Relaxed point defects in BeCdGe2P4 (I-42m)

Each is one defect in a periodic cell, named by the atoms that it adds and removes. Nearby atoms may have rearranged, and its site needn't be the most stable one. Unless it was free, the lattice is the bulk crystal's, which may come from another functional.

Cd in place of one Ge atom (Be6Cd7Ge11P24, charge -2), relaxed in r2SCAN:
48
Lattice="2.7019 -8.1057 -5.4112 2.7019 8.1057 -5.4112 8.1057 -2.7019 5.4112" pbc="T T T"
Ge 5.385 -2.712 -8.12
P 6.895 -1.512 -6.76
P 3.895 -3.895 -6.709
P 3.782 1.396 -6.666
Cd 5.389 -5.42 -5.379
Be 8.092 -2.713 -5.426
Cd 5.388 -0.014 -5.424
Be 2.736 8.036 -5.436
P 3.988 -7.044 -4.161
P 6.883 -3.897 -4.072
P 12.279 -3.91 -4.072
P 9.302 -1.487 -4.097
P 6.909 1.518 -4.126
P 3.891 3.894 -4.092
P 3.929 -1.502 -4.039
Ge 5.408 -8.131 -2.764
Cd 2.705 -5.405 -2.712
Ge 8.066 -5.42 -2.703
Ge 10.768 -2.696 -2.679
Ge 2.71 0 -2.693
Ge 8.13 0.038 -2.735
Ge 5.414 2.7 -2.738
Ge 5.429 -2.684 -2.637
P 6.583 -6.636 -1.352
P 9.557 -4.195 -1.37
P 9.622 1.226 -1.359
P 9.595 -9.627 -1.287
P 1.226 -1.241 -1.342
P 6.663 -1.15 -1.343
P 4.212 1.231 -1.337
P 6.613 4.185 -1.334
P 4.32 -4.111 -1.249
Cd 8.099 -8.08 0.003
Be 5.46 -5.363 -0.004
Be 10.771 -5.341 -0.02
Cd 2.728 -2.713 0.009
Cd 8.099 -2.697 0.004
Be 5.415 0 -0.009
Be 10.749 -0.044 0.001
Cd 8.112 2.68 0.002
P 9.521 -6.491 1.235
P 4.226 -1.224 1.348
P 6.619 -4.18 1.368
P 9.559 -1.198 1.382
P 6.608 1.199 1.357
Ge 8.137 -5.383 2.651
Ge 5.416 -2.705 2.715
Ge 8.082 -0.005 2.76

Cd in place of one Ge atom (Be6Cd7Ge11P24, charge -1, atomic moments summing to 0.6 μB), relaxed in r2SCAN:
48
Lattice="2.7019 -8.1057 -5.4112 2.7019 8.1057 -5.4112 8.1057 -2.7019 5.4112" pbc="T T T"
Ge 5.386 -2.711 -8.123
P 6.888 -1.508 -6.758
P 3.896 -3.895 -6.716
P 3.78 1.402 -6.678
Cd 5.394 -5.412 -5.39
Be 8.094 -2.705 -5.423
Cd 5.384 -0.008 -5.417
Cd 5.423 5.367 -5.396
Be 2.737 8.028 -5.418
P 3.998 -7.038 -4.169
P 6.884 -3.896 -4.082
P 12.279 -3.916 -4.071
P 9.302 -1.481 -4.101
P 6.899 1.512 -4.108
P 3.889 3.882 -4.085
P 3.919 -1.503 -4.042
Ge 5.402 -8.143 -2.753
Cd 2.687 -5.399 -2.721
Ge 8.085 -5.406 -2.717
Ge 5.445 -2.664 -2.655
Ge 10.769 -2.694 -2.693
Ge 2.709 -0.001 -2.693
Ge 8.133 0.036 -2.732
Ge 5.41 2.703 -2.724
Ge 8.117 5.396 -2.685
P 6.567 -6.595 -1.366
P 9.562 -4.184 -1.376
P 9.623 1.219 -1.355
P 9.597 -9.632 -1.288
P 4.349 -4.141 -1.281
P 1.235 -1.249 -1.34
P 6.664 -1.148 -1.338
P 4.213 1.219 -1.333
P 6.609 4.189 -1.33
Cd 8.094 -8.082 -0.002
Be 10.772 -5.337 -0.034
Cd 8.105 -2.695 0.003
Be 5.414 -0.003 0.001
Be 10.747 -0.05 0.016
Cd 8.109 2.679 0.003
Be 5.457 -5.361 0.05
P 9.507 -6.475 1.216
P 4.229 -1.243 1.337
P 6.628 -4.169 1.377
P 9.557 -1.204 1.386
P 6.607 1.195 1.358
Ge 8.128 -5.385 2.66
Ge 8.084 -0.006 2.757

Ge in place of one Be atom (Be5Cd6Ge13P24, charge +2), loosely relaxed in r2SCAN:
48
Lattice="2.7019 -8.1057 -5.4112 2.7019 8.1057 -5.4112 8.1057 -2.7019 5.4112" pbc="T T T"
Ge 5.452 -2.735 -8.08
Ge 8.159 -0.035 -8.065
Ge 5.364 2.752 -8.075
P 3.907 -3.896 -6.736
P 6.9 -1.488 -6.721
P 3.918 1.495 -6.725
Cd 5.442 -5.376 -5.461
Be 8.101 -2.71 -5.414
Cd 5.406 0.001 -5.394
Be 8.09 2.689 -5.431
Cd 5.427 5.363 -5.351
Cd 10.77 0.023 -5.348
P 6.89 -3.903 -4.078
P 3.91 -1.502 -4.082
P 9.292 -1.498 -4.072
P 6.894 1.5 -4.081
P 3.901 3.89 -4.07
P 3.995 -6.817 -3.994
P 12.206 -3.99 -4.005
Ge 2.749 0.043 -2.757
Ge 8.061 5.355 -2.752
Ge 8.103 -5.394 -2.717
Ge 5.407 -2.692 -2.706
Ge 10.753 -2.657 -2.658
Ge 8.085 -0.001 -2.713
Ge 5.411 2.695 -2.712
Ge 10.752 2.669 -2.746
P 9.515 -9.518 -1.413
P 1.291 -1.285 -1.407
P 6.626 -6.6 -1.324
P 4.199 -4.188 -1.33
P 9.587 -4.203 -1.326
P 6.611 -1.208 -1.332
P 4.207 1.203 -1.335
P 9.597 1.19 -1.344
P 6.597 4.202 -1.335
Cd 8.068 2.664 -0.068
Be 10.803 -5.391 -0.013
Cd 8.094 -2.702 -0.011
Be 5.41 -0.008 -0.02
Be 10.805 0.001 -0.018
P 9.597 -6.591 1.327
P 6.602 -4.2 1.308
P 4.2 -1.201 1.325
P 9.592 -1.207 1.304
P 6.601 1.208 1.329
Ge 8.15 0.048 2.654
Ge 8.102 -2.701 5.406

Ge in place of one Cd atom (Be6Cd5Ge13P24, charge +2), relaxed in r2SCAN:
48
Lattice="2.7019 -8.1057 -5.4112 2.7019 8.1057 -5.4112 8.1057 -2.7019 5.4112" pbc="T T T"
Ge 5.342 -2.698 -8.107
P 3.903 -3.938 -6.75
P 6.834 -1.419 -6.65
P 3.997 1.441 -6.655
Be 2.734 -2.696 -5.469
Cd 5.411 -5.397 -5.409
Be 8.11 -2.687 -5.37
Ge 5.408 0.002 -5.404
Be 2.699 2.674 -5.371
Cd 5.392 5.407 -5.406
P 3.978 -1.428 -4.166
P 6.829 1.437 -4.165
P 3.919 -6.902 -4.078
P 6.915 -3.916 -4.079
P 12.301 -3.911 -4.096
P 9.382 -1.49 -4.061
P 3.885 3.941 -4.057
Ge 5.417 -8.052 -2.694
Ge 2.77 -5.39 -2.712
Ge 8.121 -5.415 -2.716
Ge 10.826 -2.753 -2.692
Ge 5.469 -2.686 -2.722
Ge 2.684 0.046 -2.726
Ge 8.124 -0.048 -2.708
Ge 5.346 2.711 -2.702
Ge 8.093 5.402 -2.704
P 4.206 -4.144 -1.353
P 1.233 -1.21 -1.358
P 9.618 1.178 -1.353
P 9.594 -9.614 -1.333
P 6.639 -6.603 -1.321
P 9.589 -4.205 -1.325
P 6.617 -1.204 -1.321
P 4.183 1.2 -1.338
P 6.586 4.201 -1.348
Be 5.38 -5.417 -0.074
Cd 8.157 -8.077 0.003
Cd 8.058 -2.76 0.017
Be 0.017 -0.002 -0.03
Be 5.378 -0.009 0.001
Cd 8.096 2.682 -0.012
P 9.551 -1.222 1.314
P 6.601 1.196 1.326
P 9.648 -6.583 1.359
P 6.551 -4.257 1.356
P 4.16 -1.21 1.357
Ge 8.112 -5.404 2.701
Ge 8.077 -0.013 2.697

Ge in place of one Cd atom (Be6Cd5Ge13P24, charge +1, atomic moments summing to 0.5 μB), relaxed in r2SCAN:
48
Lattice="2.7019 -8.1057 -5.4112 2.7019 8.1057 -5.4112 8.1057 -2.7019 5.4112" pbc="T T T"
Ge 5.347 -2.684 -8.11
P 3.903 -3.925 -6.745
P 6.844 -1.416 -6.642
P 3.999 1.452 -6.647
Be 2.73 -2.695 -5.459
Cd 5.411 -5.396 -5.41
Be 8.119 -2.692 -5.373
Ge 5.417 0.015 -5.396
Be 2.701 2.691 -5.377
Cd 5.392 5.404 -5.404
P 3.974 -1.428 -4.164
P 6.842 1.462 -4.155
P 3.917 -6.902 -4.072
P 6.911 -3.912 -4.08
P 12.314 -3.912 -4.09
P 3.88 3.951 -4.05
P 9.383 -1.511 -4.048
Ge 5.409 -8.061 -2.687
Ge 2.754 -5.399 -2.702
Ge 8.125 -5.412 -2.714
Ge 10.84 -2.758 -2.696
Ge 5.46 -2.681 -2.717
Ge 8.108 -0.07 -2.745
Ge 2.69 0.042 -2.721
Ge 5.335 2.702 -2.741
Ge 10.8 2.693 -2.707
Ge 8.088 5.394 -2.704
P 4.2 -4.156 -1.352
P 1.225 -1.215 -1.358
P 9.602 1.163 -1.367
P 6.577 4.188 -1.357
P 9.59 -9.614 -1.334
P 6.636 -6.606 -1.322
P 9.597 -4.21 -1.325
P 6.612 -1.206 -1.317
P 4.187 1.201 -1.337
Be 5.383 -5.413 -0.074
Cd 8.142 -8.089 0.015
Cd 8.071 -2.749 0.01
Be 0.015 -0.003 -0.028
Be 5.382 -0.007 0.002
Cd 8.105 2.689 -0.02
P 6.561 -4.246 1.35
P 9.563 -1.216 1.314
P 6.609 1.199 1.322
P 9.638 -6.583 1.363
P 4.166 -1.211 1.358
Ge 8.086 -0.008 2.701
